Relaxed surfaces of LiVW3S8 (P63/mmc)

Miller indices refer to the conventional cell with roughly a = 6.4 Å, c = 13.2 Å. A slab's termination, or an adsorbate's site, needn't be the most stable one. Unless it was free, the lattice is the bulk crystal's, which may come from another functional.

A (0001) slab (4 Li, 32 S, 4 V and 12 W atoms), relaxed in r2SCAN:
52
Lattice="6.3811 0 0 0 11.0524 0 0 0 28.0817" pbc="T T F"
Li 0 11.046 7.729
S 0 3.696 9.148
S 3.191 9.201 9.137
S 1.59 0.924 9.18
S 4.791 0.924 9.18
S 3.191 3.731 9.186
S 1.627 6.424 9.183
S 4.754 6.424 9.183
S 0 9.207 9.178
V 0 -0.001 10.694
W 1.586 2.782 10.709
W 4.795 2.782 10.709
W 0 5.521 10.709
V 3.191 5.528 10.706
W 1.616 8.289 10.704
W 4.765 8.289 10.704
W 3.191 11.025 10.703
S 1.572 0.906 12.218
S 4.809 0.906 12.218
S 3.191 3.713 12.236
S 1.617 6.438 12.234
S 4.764 6.438 12.234
S 0 9.235 12.216
S 0 3.688 12.27
S 3.191 9.208 12.269
Li 3.191 5.536 14.045
Li 0 11.043 14.037
S 0 1.814 15.846
S 3.191 1.838 15.812
S 0 7.37 15.813
S 1.573 10.141 15.848
S 4.808 10.141 15.848
S 1.619 4.621 15.864
S 4.763 4.621 15.864
S 3.191 7.344 15.866
W 3.191 0.005 17.373
W 1.605 2.744 17.373
W 4.776 2.744 17.373
V 3.191 5.527 17.388
W 0 5.554 17.378
W 1.575 8.29 17.378
W 4.807 8.29 17.378
V 0 11.051 17.376
S 0 1.795 18.896
S 3.191 1.831 18.934
S 1.601 4.602 18.901
S 4.78 4.602 18.901
S 0 7.378 18.945
S 3.191 7.372 18.904
S 1.564 10.154 18.898
S 4.817 10.154 18.898
Li 3.191 5.533 20.353

A (0001) slab (2 Li, 16 S, 2 V and 6 W atoms), relaxed in r2SCAN with the first 13 atoms held:
26
Lattice="6.3811 0 0 -3.1906 5.5262 0 0 0 26.3115" pbc="T T F"
V 0 0 10.705
W -1.578 2.773 10.705
W 1.578 2.773 10.705
W 0 5.506 10.705
S 1.574 0.909 12.226
S 4.807 0.909 12.226
S 3.191 3.709 12.226
S 0 3.684 12.271
Li 0 0 14.041
S 3.191 1.842 15.811
S 0 1.818 15.855
S -1.616 4.617 15.855
S 1.616 4.617 15.855
Li 0 0 7.784
S 0 3.684 9.139
S 1.591 0.918 9.181
S 4.79 0.918 9.181
S 3.191 3.689 9.181
V 0 0 17.376
W 3.191 0.01 17.371
W 1.604 2.758 17.371
W 4.777 2.758 17.371
S 0 1.81 18.89
S 3.191 1.842 18.929
S -1.623 4.621 18.89
S 1.623 4.621 18.89

A (10-13) slab (6 Li, 48 S, 6 V and 18 W atoms), relaxed in r2SCAN with the first 29 atoms held:
78
Lattice="6.3811 0 0 3.1906 21.2803 0 0 0 24.8828" pbc="T T F"
S 1.574 3.753 10.583
S 4.807 3.753 10.583
Li 6.381 16.975 10.835
S 1.616 8.917 11.086
S 4.765 8.917 11.086
V 3.191 10.579 11.701
W 6.381 10.594 11.688
S 3.191 12.948 11.746
S 4.807 18.821 11.679
S 7.955 18.821 11.679
W 4.803 21.227 11.695
W 7.959 21.227 11.695
S 6.381 12.995 11.765
S 3.191 1.637 12.343
S 6.381 1.629 12.293
Li 6.381 4.182 12.567
S 3.191 6.727 12.791
S 6.381 6.736 12.841
W 1.613 8.418 13.439
W 4.768 8.418 13.439
S 3.191 16.65 13.369
S 6.381 16.697 13.388
W 3.191 19.051 13.446
V 6.381 19.066 13.433
S 4.765 10.824 13.455
S 7.998 10.824 13.455
S 4.807 20.728 14.048
S 7.955 20.728 14.048
Li 3.191 12.67 14.299
S 3.191 16.555 6.996
S 6.381 5.623 7.125
S 6.381 16.52 7.239
Li 6.381 0.134 7.63
S 4.803 13.29 7.573
S 7.96 13.29 7.573
S 3.191 5.62 8.022
S 1.589 1.872 8.089
S 4.792 1.872 8.089
W 3.191 14.876 8.303
W 1.297 4.138 8.353
W 5.084 4.138 8.353
V 6.381 14.834 8.383
S 6.381 11.044 9.319
Li 3.191 7.74 9.355
S 3.191 11.04 9.375
S 6.381 20.947 9.897
S 3.191 20.958 9.929
V 6.381 2.042 9.957
W 3.191 2.059 9.955
W 4.803 12.726 9.983
W 7.96 12.726 9.983
S 4.779 15.193 10.059
S 7.983 15.193 10.059
S 1.56 4.531 14.434
S 4.821 4.531 14.434
W 3.191 6.22 15.134
V 6.381 6.257 15.144
S 4.79 14.467 15.11
S 7.973 14.467 15.11
S 3.191 8.637 15.242
S 6.381 8.622 15.226
W 4.768 16.937 15.153
W 7.994 16.937 15.153
Li 3.191 0.293 15.821
S 3.191 18.619 15.814
S 6.381 18.624 15.759
W 1.368 4.184 16.683
W 5.013 4.184 16.683
V 3.191 14.855 16.787
S 3.191 2.651 16.871
W 6.381 14.809 16.861
S 1.582 6.434 16.966
S 4.8 6.434 16.966
S 4.77 16.406 17.571
S 7.992 16.406 17.571
S 3.191 13.213 17.979
S 6.381 3.069 18.188
S 6.381 13.168 18.203

A (10-12) slab (6 Li, 48 S, 6 V and 18 W atoms), relaxed in r2SCAN with the first 30 atoms held:
78
Lattice="6.3811 0 0 0 17.325 0 0 0 27.4973" pbc="T T F"
S 0 2.985 11.616
S 3.191 3.035 11.626
S 1.574 16.229 11.775
S 4.807 16.229 11.775
V 0 0.655 12.046
W 3.191 0.668 12.03
V 3.191 9.317 12.046
W 0 9.304 12.061
S 1.616 11.068 12.316
S 4.765 11.068 12.316
S 0 6.937 12.466
S 3.191 6.987 12.475
S 1.574 1.246 13.716
S 4.807 1.246 13.716
S 0 14.424 13.884
S 3.191 14.443 13.931
Li 0 3.223 14.173
W 1.578 7.561 14.166
W 4.803 7.561 14.166
Li 3.191 11.886 14.173
W 1.578 16.211 14.181
W 4.803 16.211 14.181
S 3.191 9.329 14.416
S 0 9.348 14.463
S 1.574 5.201 14.631
S 4.807 5.201 14.631
S 0 16.835 15.881
S 3.191 16.785 15.872
S 1.616 12.703 16.031
S 4.765 12.703 16.031
S 0 5.472 6.141
S 1.543 14.431 7.437
S 4.838 14.431 7.437
S 1.585 2.383 7.464
S 4.796 2.383 7.464
W 0 4.134 7.815
V 3.191 3.961 7.981
V 0 12.879 8.135
W 3.191 12.987 8.129
S 0 10.632 8.166
S 3.191 10.658 8.152
S 1.598 4.839 9.44
S 4.783 4.839 9.44
Li 0 15.502 9.467
S 3.191 0.632 9.628
S 0 0.65 9.689
W 1.603 2.428 9.908
W 4.778 2.428 9.908
W 1.597 11.147 9.93
W 4.784 11.147 9.93
Li 3.191 6.775 10.064
S 1.617 8.766 10.341
S 4.764 8.766 10.341
S 0 12.96 10.346
S 3.191 12.963 10.377
W 3.191 5.747 16.304
V 0 5.754 16.286
V 3.191 14.449 16.322
W 0 14.488 16.281
S 3.191 3.269 16.49
S 1.571 7.501 16.587
S 4.81 7.501 16.587
S 0 3.336 16.672
S 1.635 15.057 17.984
S 4.746 15.057 17.984
Li 3.191 0.982 18.093
S 0 10.912 18.148
W 1.746 3.911 18.237
W 4.636 3.911 18.237
Li 0 8.526 18.182
W 1.573 12.712 18.395
W 4.808 12.712 18.395
S 0 5.534 18.737
S 3.191 5.712 18.788
S 3.191 11.406 19.408
S 1.618 2.304 19.658
S 4.763 2.304 19.658
S 0 13.288 20.058

A (10-12) slab (6 Li, 48 S, 6 V and 18 W atoms), relaxed in r2SCAN with the first 30 atoms held:
78
Lattice="6.3811 0 0 0 17.325 0 0 0 27.4973" pbc="T T F"
S 0 2.985 11.616
S 3.191 3.035 11.626
S 1.574 16.229 11.775
S 4.807 16.229 11.775
V 0 0.655 12.046
W 3.191 0.668 12.03
V 3.191 9.317 12.046
W 0 9.304 12.061
S 1.616 11.068 12.316
S 4.765 11.068 12.316
S 0 6.937 12.466
S 3.191 6.987 12.475
S 1.574 1.246 13.716
S 4.807 1.246 13.716
S 0 14.424 13.884
S 3.191 14.443 13.931
Li 0 3.223 14.173
W 1.578 7.561 14.166
W 4.803 7.561 14.166
Li 3.191 11.886 14.173
W 1.578 16.211 14.181
W 4.803 16.211 14.181
S 3.191 9.329 14.416
S 0 9.348 14.463
S 1.574 5.201 14.631
S 4.807 5.201 14.631
S 0 16.835 15.881
S 3.191 16.785 15.872
S 1.616 12.703 16.031
S 4.765 12.703 16.031
S 0 5.45 6.125
S 1.555 14.349 7.299
S 4.826 14.349 7.299
S 1.585 2.367 7.459
S 4.797 2.367 7.459
W 0 4.119 7.806
V 3.191 3.948 7.97
V 0 12.869 8.111
W 3.191 12.93 8.077
Li 0 16.082 8.056
S 0 10.622 8.159
S 3.191 10.609 8.154
S 1.6 4.832 9.425
S 4.781 4.832 9.425
S 3.191 0.627 9.631
S 0 0.636 9.697
W 1.603 2.425 9.906
W 4.778 2.425 9.906
W 1.599 11.137 9.925
W 4.782 11.137 9.925
Li 3.191 6.77 10.06
S 1.616 8.761 10.345
S 4.765 8.761 10.345
S 0 12.961 10.312
S 3.191 12.961 10.331
W 3.191 5.747 16.305
V 0 5.755 16.287
V 3.191 14.447 16.325
W 0 14.486 16.279
S 3.191 3.271 16.493
S 1.571 7.502 16.586
S 4.81 7.502 16.586
S 0 3.339 16.676
S 1.632 15.056 17.985
S 4.749 15.056 17.985
Li 3.191 1.028 18.063
S 0 10.921 18.134
W 1.744 3.918 18.239
W 4.637 3.918 18.239
Li 0 8.511 18.173
W 1.569 12.719 18.4
W 4.812 12.719 18.4
S 0 5.541 18.74
S 3.191 5.718 18.789
S 3.191 11.559 19.57
S 1.618 2.308 19.658
S 4.763 2.308 19.658
S 0 13.291 20.065

A (10-12) slab (6 Li, 48 S, 6 V and 18 W atoms), relaxed in r2SCAN:
78
Lattice="6.3811 0 0 0 17.325 0 0 0 27.5069" pbc="T T F"
S 1.544 4.356 7.23
S 4.837 4.356 7.23
S 3.191 0.585 7.848
S 0 0.561 7.86
V 0 2.799 7.933
W 3.191 2.908 7.917
S 1.615 11.257 8.336
S 4.766 11.257 8.336
Li 0 5.538 9.19
S 3.191 7.853 9.225
S 0 8.06 9.249
W 1.593 1.005 9.646
W 4.788 1.005 9.646
W 1.752 9.658 9.767
W 4.629 9.658 9.767
Li 3.191 12.52 9.877
S 1.623 15.933 9.931
S 4.758 15.933 9.931
S 0 2.804 10.136
S 3.191 2.806 10.159
S 0 10.236 11.319
S 1.561 6.08 11.374
S 4.82 6.08 11.374
S 3.191 10.294 11.523
V 3.191 16.418 11.641
V 0 7.817 11.721
W 3.191 7.819 11.713
W 0 16.408 11.657
S 1.614 0.812 12.032
S 4.767 0.812 12.032
S 0 14.029 11.97
S 3.191 14.078 11.97
S 0 4.205 13.446
S 1.565 8.335 13.407
S 4.816 8.335 13.407
S 3.191 4.224 13.492
W 1.577 14.574 13.709
W 4.804 14.574 13.709
Li 3.191 1.612 13.753
W 1.577 5.975 13.798
W 4.804 5.975 13.798
Li 0 10.274 13.753
S 3.191 16.324 14.015
S 1.565 12.214 14.1
S 4.816 12.214 14.1
S 0 16.343 14.061
S 1.614 2.412 15.475
S 4.767 2.412 15.475
S 0 6.52 15.537
S 3.191 6.47 15.537
W 0 4.14 15.85
V 0 12.732 15.786
W 3.191 12.73 15.794
V 3.191 4.13 15.866
S 3.191 10.254 15.984
S 1.561 14.469 16.133
S 4.82 14.469 16.133
S 0 10.313 16.188
S 3.191 0.417 17.348
S 0 0.42 17.371
S 1.623 4.615 17.575
S 4.758 4.615 17.575
Li 3.191 8.029 17.63
W 1.752 10.89 17.74
W 4.629 10.89 17.74
W 1.593 2.218 17.861
W 4.788 2.218 17.861
S 0 12.488 18.258
S 3.191 12.695 18.282
Li 0 15.011 18.317
S 1.615 9.291 19.17
S 4.766 9.291 19.17
W 3.191 0.316 19.59
V 0 0.424 19.574
S 0 2.663 19.647
S 3.191 2.638 19.659
S 1.544 16.192 20.277
S 4.837 16.192 20.277

A (10-11) slab (6 Li, 48 S, 6 V and 18 W atoms), relaxed in r2SCAN with the first 31 atoms held:
78
Lattice="6.3811 0 0 3.1906 14.4409 0 0 0 30.0567" pbc="T T F"
S 4.765 12.236 12.476
S 7.998 12.236 12.476
Li 3.191 10.211 12.621
S 4.765 8.187 12.766
S 7.998 8.187 12.766
S 1.574 0.605 13.64
S 4.807 0.605 13.64
W 1.613 6.069 13.906
W 4.768 6.069 13.906
V 3.191 13.293 13.897
W 6.381 13.285 13.916
S 3.191 4.274 14.149
S 6.381 4.306 14.189
S 6.381 11.142 15
S 3.191 11.192 14.994
Li 6.381 1.934 15.174
S 3.191 7.166 15.347
S 6.381 7.116 15.353
S 3.191 14.002 16.158
S 6.381 14.034 16.198
W 3.191 5.023 16.431
V 6.381 5.015 16.45
W 4.803 12.239 16.441
W 7.959 12.239 16.441
S 1.574 3.262 16.708
S 4.807 3.262 16.708
S 4.807 10.121 17.581
S 7.955 10.121 17.581
Li 6.381 8.097 17.726
S 1.574 6.072 17.872
S 4.807 6.072 17.872
S 4.81 9.141 6.975
S 7.952 9.534 7.106
S 1.609 1.516 7.425
S 7.959 14.223 7.394
Li 7.856 11.834 8.017
S 4.737 2.649 8.464
V 3.264 0.878 8.84
W 6.291 0.926 8.802
S 3.178 6.616 8.947
W 4.945 8.286 8.91
W 7.824 8.336 8.908
S 6.405 6.428 8.965
Li 3.433 4.215 9.906
S 3.179 13.248 9.883
S 6.36 13.257 9.882
S 3.196 9.347 10.226
S 6.377 9.447 10.384
S 3.162 1.684 11.021
S 6.366 1.702 11.048
V 3.192 7.161 11.348
W 6.392 7.156 11.339
W 4.759 14.347 11.319
W 7.962 14.339 11.349
S 1.638 5.395 11.574
S 4.767 5.405 11.584
S 4.839 12.928 18.749
S 7.94 12.922 18.745
W 1.576 3.941 19.003
W 4.778 3.917 19.003
W 3.198 11.18 19.015
V 6.384 11.164 19.022
S 3.139 2.089 19.198
S 6.4 2.087 19.178
S 3.197 8.981 19.98
S 6.388 9.051 20.282
S 3.191 4.974 20.515
S 6.349 4.988 20.52
Li 6.661 14.221 20.466
S 3.198 12.069 21.247
V 3.044 2.887 21.299
W 6.474 2.847 21.352
S 6.391 11.803 21.41
W 4.584 10.177 21.459
W 8.193 10.176 21.461
S 4.731 1.508 22.119
S 1.612 2.907 23.039
S 3.201 9.451 23.213

A (20-23) slab (10 Li, 80 S, 10 V and 30 W atoms), relaxed in r2SCAN with the first 52 atoms held:
130
Lattice="6.3811 0 0 3.1906 31.4142 0 0 0 26.5061" pbc="T T F"
Li 6.381 16.999 11.076
W 1.613 12.713 11.654
W 4.768 12.713 11.654
S 3.191 14.523 11.707
S 6.381 14.498 11.662
V 3.191 28.414 11.663
W 6.381 28.404 11.68
S 4.765 30.186 11.694
S 7.998 30.186 11.694
S 1.616 6.395 12.064
S 4.765 6.395 12.064
S 3.191 22.134 12.098
S 6.381 22.083 12.095
Li 3.191 8.416 12.25
S 1.616 10.437 12.435
S 4.765 10.437 12.435
S 6.381 26.113 12.402
S 3.191 26.164 12.404
S 3.191 2.309 12.793
S 6.381 2.334 12.837
W 1.613 4.119 12.845
W 4.768 4.119 12.845
S 4.807 18.06 12.806
S 7.955 18.06 12.806
W 3.191 19.842 12.819
V 6.381 19.832 12.836
Li 3.191 31.248 13.423
V 3.191 11.249 14.01
W 6.381 11.239 14.027
S 1.616 13.021 14.041
S 4.765 13.021 14.041
W 4.803 26.962 14.001
W 7.959 26.962 14.001
S 3.191 28.747 14.009
S 6.381 28.772 14.054
S 6.381 4.917 14.442
S 3.191 4.968 14.445
S 4.807 20.644 14.411
S 7.955 20.644 14.411
Li 6.381 22.665 14.597
S 6.381 8.947 14.749
S 3.191 8.998 14.751
S 4.807 24.686 14.782
S 7.955 24.686 14.782
S 6.381 16.558 15.14
S 1.574 0.895 15.153
S 4.807 0.895 15.153
W 3.191 2.677 15.166
V 6.381 2.667 15.183
S 3.191 16.583 15.184
W 4.803 18.368 15.192
W 7.959 18.368 15.192
S 6.369 23.778 6.332
S 6.381 8.116 6.696
Li 6.381 11.789 7.623
S 1.583 13.52 7.708
S 4.798 13.52 7.707
S 3.19 29.087 7.718
S 6.381 29.181 7.706
S 3.191 5.402 8.028
S 6.381 5.129 8.121
S 4.797 20.902 8.063
S 7.97 20.913 8.062
W 6.373 22.694 8.169
W 1.393 7.025 8.257
W 4.988 7.025 8.257
V 3.202 22.54 8.364
Li 3.191 2.63 8.942
S 6.381 0.303 9.279
W 3.191 14.247 9.333
V 6.381 14.261 9.302
W 4.773 29.936 9.287
W 7.989 29.937 9.287
S 3.19 0.32 9.353
S 4.805 16.01 9.358
S 7.957 16.01 9.358
S 3.191 7.919 9.617
S 4.782 23.622 9.686
S 7.985 23.618 9.675
S 6.381 7.936 9.921
S 3.191 11.931 10.021
S 6.381 11.964 10.037
Li 3.187 25.766 10.02
S 4.771 27.645 10.068
S 7.991 27.645 10.068
S 3.19 19.478 10.445
S 1.633 3.835 10.46
S 4.748 3.835 10.46
V 3.191 5.614 10.478
W 6.381 5.604 10.476
S 6.382 19.505 10.499
W 4.78 21.293 10.486
W 7.982 21.294 10.485
Li 3.374 14.046 15.744
S 3.19 11.545 16.349
V 6.382 25.563 16.293
W 1.474 9.792 16.392
W 4.886 9.797 16.385
S 6.383 11.665 16.396
W 3.191 25.525 16.364
S 4.804 27.309 16.409
S 7.958 27.309 16.408
S 1.554 3.468 16.781
S 4.82 3.461 16.782
Li 6.303 5.451 16.783
S 3.185 19.196 16.795
S 6.394 19.196 16.811
S 1.637 7.307 17.182
S 3.186 23.221 17.24
S 4.878 7.479 17.271
S 4.759 15.129 17.432
W 1.604 1.188 17.495
W 4.775 1.183 17.496
W 6.277 16.921 17.497
V 3.301 17 17.478
S 6.38 30.809 17.484
Li 6.381 28.463 17.879
W 5.127 24.367 18.327
W 7.628 24.37 18.322
W 3.101 8.592 18.436
V 6.627 8.606 18.416
S 6.377 22.399 18.435
S 3.191 31.302 18.536
S 8.006 16.123 18.731
S 4.869 10.149 18.84
S 3.187 25.856 18.817
S 1.636 10.311 18.935
S 3.189 1.993 19.062
S 4.78 17.771 19.052
S 6.377 25.283 20.077

A (20-23) slab (10 Li, 80 S, 10 V and 30 W atoms), relaxed in r2SCAN with the first 52 atoms held:
130
Lattice="6.3811 0 0 3.1906 31.4142 0 0 0 26.5061" pbc="T T F"
Li 6.381 16.999 11.076
W 1.613 12.713 11.654
W 4.768 12.713 11.654
S 3.191 14.523 11.707
S 6.381 14.498 11.662
V 3.191 28.414 11.663
W 6.381 28.404 11.68
S 4.765 30.186 11.694
S 7.998 30.186 11.694
S 1.616 6.395 12.064
S 4.765 6.395 12.064
S 3.191 22.134 12.098
S 6.381 22.083 12.095
Li 3.191 8.416 12.25
S 1.616 10.437 12.435
S 4.765 10.437 12.435
S 6.381 26.113 12.402
S 3.191 26.164 12.404
S 3.191 2.309 12.793
S 6.381 2.334 12.837
W 1.613 4.119 12.845
W 4.768 4.119 12.845
S 4.807 18.06 12.806
S 7.955 18.06 12.806
W 3.191 19.842 12.819
V 6.381 19.832 12.836
Li 3.191 31.248 13.423
V 3.191 11.249 14.01
W 6.381 11.239 14.027
S 1.616 13.021 14.041
S 4.765 13.021 14.041
W 4.803 26.962 14.001
W 7.959 26.962 14.001
S 3.191 28.747 14.009
S 6.381 28.772 14.054
S 6.381 4.917 14.442
S 3.191 4.968 14.445
S 4.807 20.644 14.411
S 7.955 20.644 14.411
Li 6.381 22.665 14.597
S 6.381 8.947 14.749
S 3.191 8.998 14.751
S 4.807 24.686 14.782
S 7.955 24.686 14.782
S 6.381 16.558 15.14
S 1.574 0.895 15.153
S 4.807 0.895 15.153
W 3.191 2.677 15.166
V 6.381 2.667 15.183
S 3.191 16.583 15.184
W 4.803 18.368 15.192
W 7.959 18.368 15.192
S 6.366 23.78 6.333
S 6.381 8.104 6.69
Li 6.381 11.79 7.625
S 1.583 13.517 7.706
S 4.798 13.517 7.706
S 3.19 29.102 7.712
S 6.381 29.176 7.706
S 3.191 5.398 8.024
S 6.381 5.119 8.12
S 4.796 20.904 8.063
S 7.971 20.916 8.061
W 6.373 22.694 8.171
W 1.391 7.018 8.256
W 4.99 7.018 8.256
V 3.202 22.543 8.363
Li 3.191 2.618 8.937
S 3.19 0.315 9.348
S 6.381 0.305 9.289
W 3.191 14.244 9.332
V 6.38 14.258 9.302
W 4.772 29.934 9.287
W 7.99 29.934 9.287
S 4.806 16.006 9.355
S 7.956 16.006 9.355
S 3.191 7.917 9.61
S 4.782 23.623 9.685
S 7.985 23.619 9.675
S 6.381 7.937 9.919
S 3.191 11.929 10.021
S 6.381 11.961 10.037
Li 3.187 25.756 10.02
S 4.771 27.642 10.068
S 7.991 27.643 10.068
S 3.19 19.478 10.445
S 1.634 3.833 10.46
S 4.747 3.833 10.46
V 3.191 5.611 10.48
W 6.381 5.603 10.474
S 6.382 19.506 10.499
W 4.779 21.294 10.485
W 7.983 21.295 10.484
Li 3.378 14.062 15.746
S 3.189 11.547 16.347
V 6.382 25.566 16.292
W 1.477 9.791 16.392
W 4.883 9.797 16.385
S 6.384 11.663 16.396
W 3.19 25.527 16.365
S 4.804 27.311 16.408
S 7.958 27.311 16.408
S 1.555 3.468 16.78
S 4.82 3.462 16.782
Li 6.301 5.472 16.782
S 3.185 19.193 16.797
S 6.395 19.195 16.812
S 1.632 7.31 17.188
S 3.188 23.227 17.249
S 4.873 7.48 17.269
S 4.762 15.126 17.435
W 1.611 1.191 17.498
W 4.769 1.187 17.499
W 6.279 16.92 17.498
V 3.302 16.995 17.479
S 6.381 30.81 17.475
Li 6.38 28.445 17.881
W 5.127 24.378 18.328
W 7.629 24.379 18.326
W 3.102 8.595 18.437
V 6.616 8.609 18.418
S 6.378 22.411 18.446
S 3.191 31.367 18.6
S 8.008 16.115 18.728
S 4.865 10.155 18.839
S 3.188 25.867 18.817
S 1.632 10.311 18.934
S 3.189 1.994 19.068
S 4.783 17.763 19.056
S 6.378 25.308 20.072

A (10-11) slab (6 Li, 48 S, 6 V and 18 W atoms), relaxed in r2SCAN with the first 26 atoms held:
78
Lattice="6.3811 0 0 3.1906 14.4409 0 0 0 29.1832" pbc="T T F"
S 1.574 0.605 12.476
S 4.807 0.605 12.476
W 1.613 6.069 12.743
W 4.768 6.069 12.743
V 3.191 13.293 12.733
W 6.381 13.285 12.752
S 3.191 4.274 12.985
S 6.381 4.306 13.025
S 6.381 11.142 13.836
S 3.191 11.192 13.831
Li 6.381 1.934 14.01
S 6.381 7.116 14.189
S 3.191 7.166 14.183
S 3.191 14.002 14.994
S 6.381 14.034 15.034
W 3.191 5.023 15.267
V 6.381 5.015 15.286
W 4.803 12.239 15.277
W 7.959 12.239 15.277
S 1.574 3.262 15.544
S 4.807 3.262 15.544
S 4.807 10.121 16.417
S 7.955 10.121 16.417
Li 6.381 8.097 16.562
S 1.574 6.072 16.708
S 4.807 6.072 16.708
S 3.191 6.498 6.31
S 1.638 2.158 6.646
S 4.743 2.158 6.646
Li 3.191 4.078 6.629
V 3.191 1.055 7.936
W 6.381 1.111 7.874
S 6.381 5.916 7.871
W 1.835 7.506 7.959
W 4.546 7.506 7.959
S 6.381 8.959 8.559
S 3.191 13.365 8.637
S 6.381 13.372 8.643
S 3.191 9.163 8.882
S 3.191 1.816 10
S 6.381 1.824 10.013
W 6.381 7.04 10.152
V 3.191 7.07 10.169
W 4.784 14.403 10.167
W 7.978 14.403 10.167
S 1.638 5.306 10.448
S 4.744 5.306 10.448
S 4.764 12.259 11.278
S 7.998 12.259 11.278
Li 3.191 10.212 11.482
S 4.78 8.184 11.564
S 7.982 8.184 11.564
S 4.821 12.911 17.598
S 7.941 12.911 17.598
W 1.58 3.956 17.848
W 4.801 3.956 17.848
W 3.191 11.164 17.832
V 6.381 11.153 17.835
S 6.381 2.168 18.128
S 3.191 2.199 18.164
S 3.191 8.882 18.824
S 6.381 8.978 18.97
S 3.191 4.99 19.301
S 6.381 5.034 19.304
Li 6.381 14.29 19.398
S 6.381 11.716 20.223
S 3.191 11.896 20.207
W 4.64 10.023 20.285
W 8.123 10.023 20.285
W 6.381 2.905 20.42
V 3.191 2.895 20.453
S 1.61 1.187 20.773
S 4.771 1.187 20.773
Li 3.191 5.786 21.658
S 1.616 3.951 21.859
S 4.765 3.951 21.859
S 4.751 9.046 22.173
S 8.012 9.046 22.173

A (11-22) slab (8 Li, 64 S, 8 V and 24 W atoms), relaxed in r2SCAN:
104
Lattice="11.0524 0 0 0 14.7892 0 0 0 26.2532" pbc="T T F"
S 7.789 9.394 6.553
S 2.173 9.323 6.687
S 9.039 1.749 7.21
S 3.586 1.978 7.348
V 0.263 8.815 7.669
W 5.911 8.863 7.674
S 4.621 6.973 7.98
S 10.124 6.971 7.967
S 0.908 14.333 8.236
S 6.364 14.398 8.213
W 2.629 8.349 8.753
W 8.057 8.355 8.756
W 8.045 0.96 8.908
W 2.605 0.952 8.979
Li 0.014 12.217 9.016
Li 4.426 3.618 9.115
S 4.618 9.829 9.329
S 10.152 9.841 9.288
S 1.869 6.245 9.43
S 7.354 6.26 9.469
S 0.863 2.331 9.566
S 9.202 13.737 9.641
S 6.446 2.432 9.687
S 3.661 13.683 9.659
W 0.058 7.673 10.171
V 5.555 7.653 10.186
V 0.014 0.244 10.369
W 5.497 0.263 10.394
S 1.877 9.127 10.826
S 7.361 9.104 10.841
S 4.644 5.612 10.885
S 10.181 5.609 10.938
S 9.215 1.618 10.951
S 3.655 1.682 11.019
S 0.881 12.984 11.143
S 6.401 12.97 11.153
Li 0.041 3.265 11.627
W 2.783 6.99 11.563
W 8.322 6.988 11.594
Li 5.462 10.671 11.689
W 8.256 14.341 11.813
W 2.731 14.361 11.792
S 4.646 8.348 12.234
S 7.42 4.879 12.338
S 10.186 8.357 12.273
S 1.853 4.916 12.354
S 0.869 0.946 12.453
S 6.412 0.914 12.504
S 9.173 12.248 12.545
S 3.67 12.287 12.566
V 0.034 6.29 13.021
W 5.585 6.276 13.009
V 5.492 13.652 13.232
W 10.993 13.666 13.244
S 10.167 4.239 13.749
S 1.856 7.655 13.687
S 7.406 7.693 13.708
S 4.657 4.207 13.801
S 3.674 0.237 13.899
S 9.158 0.274 13.915
S 0.88 11.594 14.019
S 6.392 11.585 13.98
W 8.323 5.601 14.44
W 2.795 5.581 14.461
Li 5.485 1.887 14.626
Li 0.064 9.27 14.564
W 2.744 12.952 14.69
W 8.256 12.954 14.659
S 4.645 6.958 15.11
S 10.177 6.972 15.1
S 1.871 3.47 15.234
S 7.364 3.534 15.302
S 6.398 14.333 15.315
S 3.649 10.814 15.428
S 9.217 10.838 15.412
S 0.882 14.33 15.369
W 0.029 4.89 15.859
V 5.512 4.909 15.884
W 5.468 12.268 16.082
V 11.023 12.289 16.067
S 10.133 2.72 16.566
S 7.377 6.204 16.612
S 1.865 6.258 16.594
S 4.663 2.822 16.687
S 3.657 13.697 16.823
S 9.225 13.682 16.785
S 0.908 10.113 16.924
S 6.427 10.101 16.966
Li 1.1 1.534 17.138
Li 5.512 7.724 17.237
W 2.921 4.201 17.274
W 8.534 4.192 17.346
W 2.898 11.592 17.5
W 8.522 11.587 17.498
S 10.215 5.543 18.04
S 4.618 5.609 18.017
S 0.905 12.969 18.273
S 6.455 12.971 18.286
V 5.263 11.127 18.585
W 10.668 11.079 18.579
S 1.94 3.175 18.905
S 7.54 3.404 19.043
S 3.354 10.618 19.566
S 8.789 10.548 19.7
